Relaxed structures: amorphous Fe62Co21Zr17

A learned potential made each cell by melting and quenching, and DFT then relaxed it at 0 K.

A cell of the glass, with its volume free (Co20Fe61Zr17), relaxed in r2SCAN:
98
Lattice="10.9941 0 0 0 10.9941 0 0 0 10.9941" pbc="T T T"
Fe 5.868 2.353 0.363
Co 3.546 5.106 0.445
Fe 5.1 9.088 0.457
Co 7.802 6.062 0.943
Fe 7.377 8.506 1.042
Fe 6.937 0.012 1.062
Fe 0.344 7.805 1.138
Fe 0.185 10.256 1.078
Zr 10.179 1.588 1.33
Fe 4.331 0.421 1.477
Fe 2.842 7.247 1.55
Fe 5.355 6.939 1.703
Co 7.731 2.227 1.773
Fe 1.149 5.219 1.81
Fe 9.627 4.218 1.881
Zr 3.267 2.961 2.016
Fe 1.894 0.605 2.095
Zr 6.346 4.288 2.247
Fe 9.69 6.537 2.286
Fe 3.627 9.322 2.293
Zr 9.254 9.428 2.608
Fe 1.401 9.303 2.915
Fe 5.73 1.583 3.009
Co 0.705 3.073 2.963
Co 3.767 5.516 2.952
Co 7.341 7.213 3.22
Zr 6.036 9.592 3.275
Co 7.943 0.646 3.393
Fe 1.077 6.994 3.487
Fe 9.326 2.819 3.773
Fe 8.332 5.21 4.09
Zr 0.057 0.549 4.151
Fe 10.731 5.038 4.16
Zr 3.49 0.07 4.302
Fe 2.184 4.581 4.283
Fe 5.77 5.753 4.271
Zr 3.635 7.726 4.479
Co 2.255 2.203 4.604
Fe 4.508 3.226 4.576
Fe 7.017 3.095 4.665
Zr 9.634 7.566 4.92
Fe 7.903 9.862 5.186
Fe 1.103 9.098 5.281
Co 8.665 1.193 5.422
Fe 6.663 7.629 5.433
Fe 6.095 1.064 5.461
Fe 0.533 3.21 5.721
Co 4.202 5.299 5.886
Co 9.258 3.639 5.987
Fe 1.6 0.712 6.342
Zr 1.364 6.248 6.324
Fe 10 10.108 6.272
Fe 3.843 1.375 6.739
Zr 7.131 5.179 6.711
Fe 9.79 5.734 6.748
Zr 5.404 9.747 6.657
Fe 2.743 3.64 6.798
Co 2.801 9.399 6.779
Fe 5.272 3.271 6.921
Fe 7.564 2.397 7.142
Fe 3.72 7.196 7.321
Co 0.002 8.236 7.29
Co 7.779 10.951 7.305
Zr 10.223 1.553 7.513
Zr 8.312 8.043 7.821
Fe 5.877 7.314 7.895
Fe 0.993 10.259 8.091
Fe 5.796 1.1 8.19
Fe 0.434 4.203 8.181
Fe 1.643 2.066 8.479
Fe 9.011 3.936 8.512
Co 4.853 5.225 8.456
Co 3.158 0.129 8.644
Fe 9.489 10.118 8.639
Fe 1.993 7.964 8.717
Fe 2.506 5.3 8.817
Fe 10.778 6.478 8.862
Fe 6.612 3.513 9.037
Fe 4.429 9.088 9.009
Co 7.956 5.797 9.394
Zr 3.926 2.844 9.508
Fe 6.871 9.764 9.515
Zr 8.072 1.319 9.821
Co 10.99 8.796 9.857
Fe 0.004 0.416 9.966
Fe 10.528 2.839 10.02
Fe 3.983 7.025 10.162
Fe 6.445 7.424 10.178
Fe 5.038 0.245 10.256
Co 1.496 6.53 10.575
Fe 5.79 5.093 10.678
Fe 9.223 7.465 10.712
Fe 1.539 3.869 10.765
Fe 10.265 5.209 10.814
Co 1.874 1.447 10.891
Zr 2.425 9.661 10.889
Fe 8.126 3.832 10.968
Fe 9.017 9.942 10.954

A cell of the glass, with its volume free (Co22Fe63Zr17), relaxed in r2SCAN:
102
Lattice="11.1092 0 0 0 11.1092 0 0 0 11.1092" pbc="T T T"
Fe 2.417 10.664 0.041
Zr 1 2.024 0.505
Fe 1.536 5.386 0.461
Fe 2.121 7.893 0.643
Fe 7.831 10.423 0.588
Fe 9.717 5.324 0.698
Zr 10.936 9.802 0.877
Fe 5.76 3.217 1.12
Fe 3.25 3.7 1.328
Fe 9.44 0.849 1.504
Fe 3.9 1.193 1.482
Fe 6.953 5.559 1.514
Zr 8.559 7.811 1.613
Co 4.048 9.868 1.6
Zr 8.57 3.188 1.944
Fe 4.587 7.524 1.963
Fe 0.219 6.938 2.092
Fe 1.786 0.12 2.315
Fe 6.541 0.941 2.342
Co 6.311 9.614 2.317
Co 2.621 6.124 2.363
Zr 0.528 4.31 2.567
Fe 4.821 5.124 2.682
Co 8.531 10.224 2.863
Fe 2.407 2.182 3.123
Zr 2.031 8.789 3.139
Fe 11.043 1.798 3.206
Fe 4.709 2.76 3.279
Co 6.776 3.797 3.512
Fe 10.815 10.679 3.484
Co 6.211 6.764 3.62
Fe 10.184 8.363 3.647
Fe 4.206 0.237 3.774
Zr 8.897 5.802 3.842
Fe 8.618 1.27 4.02
Fe 4.751 9.015 3.97
Fe 2.943 4.442 4.15
Co 3.73 6.831 4.335
Fe 7.66 8.39 4.346
Co 10.101 3.565 4.502
Fe 6.635 10.612 4.607
Fe 1.8 0.305 4.798
Fe 6.127 1.861 4.971
Fe 1.212 2.91 4.976
Zr 0.851 6.287 5.007
Fe 9.146 10.169 5.158
Fe 3.647 2.179 5.448
Fe 0.333 9.35 5.405
Zr 5.281 4.773 5.512
Fe 10.613 1.009 5.683
Fe 2.699 8.682 5.661
Zr 8.184 3.256 6.037
Fe 9.557 7.826 5.99
Fe 7.581 6.586 6.109
Zr 5.386 8.07 6.279
Fe 9.709 5.383 6.418
Fe 3.752 10.814 6.37
Co 8.241 0.725 6.627
Co 10.983 3.356 6.731
Fe 2.495 4.008 6.74
Fe 3.105 6.414 6.719
Co 7.527 9.419 6.704
Fe 6.027 0.195 6.839
Co 1.61 1.505 6.966
Co 5.739 2.741 7.198
Fe 1.441 10.345 7.239
Fe 0.888 7.857 7.267
Fe 0.742 5.179 7.745
Zr 9.945 9.899 7.838
Co 3.15 8.711 7.935
Fe 3.583 2.265 8.028
Fe 10.061 1.592 8.069
Co 4.227 4.821 8.258
Zr 6.917 5.175 8.286
Fe 7.442 8.031 8.434
Co 9.471 3.964 8.54
Fe 5.315 9.624 8.54
Zr 9.916 6.775 8.629
Co 4.871 7.091 8.641
Fe 7.638 2.237 8.663
Fe 0.983 2.81 8.84
Fe 3.189 10.953 8.877
Fe 5.476 0.983 8.967
Fe 7.47 10.606 9.179
Co 0.836 0.445 9.407
Zr 2.174 6.6 9.354
Fe 1.094 9.121 9.562
Fe 5.371 3.239 9.726
Co 2.672 4.002 9.879
Co 0.031 4.601 10.071
Co 9.597 0.249 10.212
Fe 9.048 8.834 10.219
Fe 3.722 8.788 10.297
Fe 3.442 1.822 10.388
Fe 9.627 2.626 10.472
Fe 8.05 6.389 10.484
Fe 7.565 4.023 10.641
Zr 6.242 8.372 10.857
Fe 7.26 1.566 10.988
Zr 4.7 5.626 10.979
Co 10.88 7.222 10.963
Fe 5.232 10.973 10.995

A cell of the glass, with its volume free (Co20Fe61Zr17), relaxed in r2SCAN:
98
Lattice="10.9803 0 0 0 10.9803 0 0 0 10.9803" pbc="T T T"
Fe 7.492 8.031 0.126
Co 4.748 0.325 0.262
Fe 10.681 6.608 0.319
Fe 7.244 1.222 0.433
Fe 8.932 10.511 0.369
Zr 5.874 5.582 0.629
Fe 0.672 9.071 0.579
Fe 5.371 2.695 0.722
Co 9.63 1.823 0.833
Fe 3.457 4.172 1.12
Fe 8.506 5.83 1.051
Zr 2.741 7.478 1.259
Fe 6.535 9.916 1.337
Fe 2.329 0.163 1.417
Fe 10.343 4.085 1.391
Fe 1.267 2.559 1.544
Fe 9.537 8.477 1.5
Fe 1.321 5.265 1.976
Zr 7.778 3.233 2.129
Co 5.386 7.743 2.05
Co 4.125 9.888 2.068
Fe 10.878 10.764 2.174
Fe 3.695 1.845 2.361
Fe 5.897 1.013 2.721
Fe 0.597 7.737 2.746
Fe 4.133 5.802 2.811
Fe 7.629 7.851 2.767
Co 5.244 3.705 2.952
Fe 9.811 6.094 2.965
Co 7.005 5.567 3.079
Zr 8.323 10.786 3.116
Fe 10.148 1.98 3.193
Co 1.819 9.76 3.263
Fe 2.774 3.757 3.46
Co 1.47 1.192 3.644
Fe 5.82 9.473 3.654
Fe 0.436 3.981 3.795
Fe 3.485 8.211 3.961
Fe 9.699 8.412 4.004
Fe 1.984 6.145 4.065
Fe 3.955 0.083 4.231
Co 9.122 4.237 4.262
Fe 5.776 7.061 4.334
Fe 7.864 2.181 4.615
Fe 10.77 10.602 4.674
Fe 5.191 2.352 4.956
Fe 8.185 6.455 4.981
Fe 0.986 8.461 5.028
Co 6.807 4.279 5.063
Fe 6.399 0.207 5.166
Fe 7.556 8.808 5.218
Fe 2.752 2.178 5.264
Zr 4.226 5.002 5.363
Co 8.876 0.462 5.813
Zr 10.739 6.041 5.76
Zr 10.788 2.302 5.886
Fe 1.706 4.364 5.953
Fe 2.676 7.221 6.142
Zr 4.97 8.803 6.28
Zr 2.146 10.599 6.28
Fe 9.693 8.666 6.401
Fe 6.318 6.283 6.536
Fe 4.698 0.726 6.792
Co 7.126 2.013 6.795
Co 5.623 3.74 7.326
Zr 8.387 4.392 7.289
Fe 10.557 10.707 7.349
Co 0.804 8.109 7.397
Fe 8.153 7.251 7.563
Zr 7.449 10.179 7.551
Zr 3.095 3.025 7.813
Fe 4.272 6.037 7.801
Co 1.915 5.88 7.916
Fe 0.176 3.976 7.979
Fe 0.968 1.507 8.192
Fe 3.241 8.337 8.363
Fe 10.525 6.236 8.588
Fe 6.346 5.394 8.85
Co 1.254 9.856 8.768
Co 4.889 10.036 8.807
Co 3.106 0.474 8.866
Zr 9.058 1.611 8.916
Fe 6.125 7.839 8.896
Zr 5.722 1.678 9.123
Zr 9.714 8.765 9.427
Co 8.313 6.243 9.729
Fe 1.379 7.573 9.742
Fe 4.475 4.136 9.827
Fe 9.657 4.346 10.015
Fe 3.858 6.595 9.975
Fe 6.945 10.198 10.032
Co 0.339 2.764 10.124
Fe 7.365 3.59 10.27
Zr 1.606 4.833 10.289
Fe 2.898 9.7 10.484
Zr 0.49 0.414 10.559
Fe 3.028 2.054 10.671
Fe 4.998 8.632 10.865

A cell of the glass, with its volume free (Co22Fe63Zr17), relaxed in r2SCAN:
102
Lattice="11.1111 0 0 0 11.1111 0 0 0 11.1111" pbc="T T T"
Fe 8.127 10.737 0.084
Co 8.373 8.353 0.184
Fe 0.524 2.607 0.508
Fe 10.457 9.595 0.468
Fe 1.661 10.49 0.621
Fe 2.776 3.754 0.701
Fe 7.443 4.272 0.66
Co 6.788 6.703 0.759
Fe 5.679 9.251 0.838
Fe 4.918 5.122 0.855
Fe 9.107 1.928 1.089
Fe 1.082 8.01 1.091
Fe 9.812 4.302 1.244
Co 2.749 6.311 1.24
Co 4.335 0.293 1.4
Fe 6.618 2.035 1.435
Co 3.332 8.73 1.415
Co 0.995 4.391 2.027
Zr 9.721 6.96 1.959
Co 6.775 10.918 1.96
Co 10.954 0.253 2.06
Fe 2.018 1.527 2.084
Co 4.248 2.583 2.165
Fe 9.064 9.896 2.428
Fe 5.094 7.049 2.46
Fe 7.17 8.406 2.488
Fe 5.978 4.233 2.787
Fe 10.735 2.451 2.913
Fe 8.279 3.435 2.947
Co 3.589 5.009 2.934
Co 2.514 10.34 2.894
Co 4.861 9.728 3.185
Fe 8.475 1.01 3.385
Fe 10.263 4.682 3.548
Fe 1.249 6.14 3.527
Fe 7.62 6.01 3.567
Fe 5.91 1.325 3.745
Fe 2.111 3.245 3.733
Co 3.209 7.505 3.736
Zr 0.435 8.898 3.705
Fe 3.577 0.965 4.149
Co 7.22 10.221 4.163
Fe 8.716 8.321 4.34
Fe 4.424 3.401 4.551
Zr 0.909 0.842 4.723
Fe 5.342 5.751 4.761
Fe 5.882 8.115 4.752
Fe 10.32 6.596 4.929
Co 9.618 10.518 4.878
Fe 3.033 9.405 5.031
Fe 9.602 2.155 5.096
Fe 2.844 5.211 5.229
Zr 6.998 3.45 5.333
Fe 5.296 10.585 5.423
Co 9.176 4.59 5.55
Co 1.408 7.194 5.764
Zr 0.553 3.992 5.858
Fe 8.044 6.659 5.912
Fe 7.515 0.826 6.02
Fe 3.852 7.127 6.136
Fe 5.075 1.766 6.209
Fe 2.756 2.644 6.176
Fe 0.814 9.7 6.312
Fe 10.046 8.358 6.541
Zr 7.557 9.335 6.7
Zr 3.016 0.101 7.007
Co 4.832 9.026 7.142
Fe 6.088 6.943 7.237
Fe 9.893 11 7.153
Fe 0.613 1.386 7.262
Co 7.333 4.963 7.345
Zr 4.583 4.478 7.383
Fe 2.554 8.565 7.584
Zr 9.23 2.59 7.653
Fe 2.154 5.807 7.806
Zr 10.065 5.556 7.923
Fe 5.664 11.108 7.908
Fe 6.525 2.301 8.112
Fe 0.558 7.529 8.125
Fe 8.281 7.199 8.522
Fe 4.071 1.716 8.599
Fe 4.177 7.186 8.637
Fe 7.908 0.261 8.675
Zr 1.704 3.107 8.95
Zr 0.793 9.939 9.037
Co 9.215 9.462 9.125
Co 7.668 4.203 9.354
Zr 6.519 8.789 9.503
Fe 6.054 5.843 9.682
Zr 3.775 9.948 9.936
Fe 3.413 5.33 9.956
Zr 10.39 0.893 10.06
Fe 2.182 7.655 10.07
Fe 10.389 7.679 10.129
Co 7.796 2.065 10.249
Fe 9.81 3.527 10.18
Fe 5.932 0.488 10.415
Zr 5.08 3.094 10.394
Fe 8.816 5.897 10.582
Zr 0.666 5.456 10.694
Fe 2.839 1.353 10.836
Fe 4.527 7.367 11.009
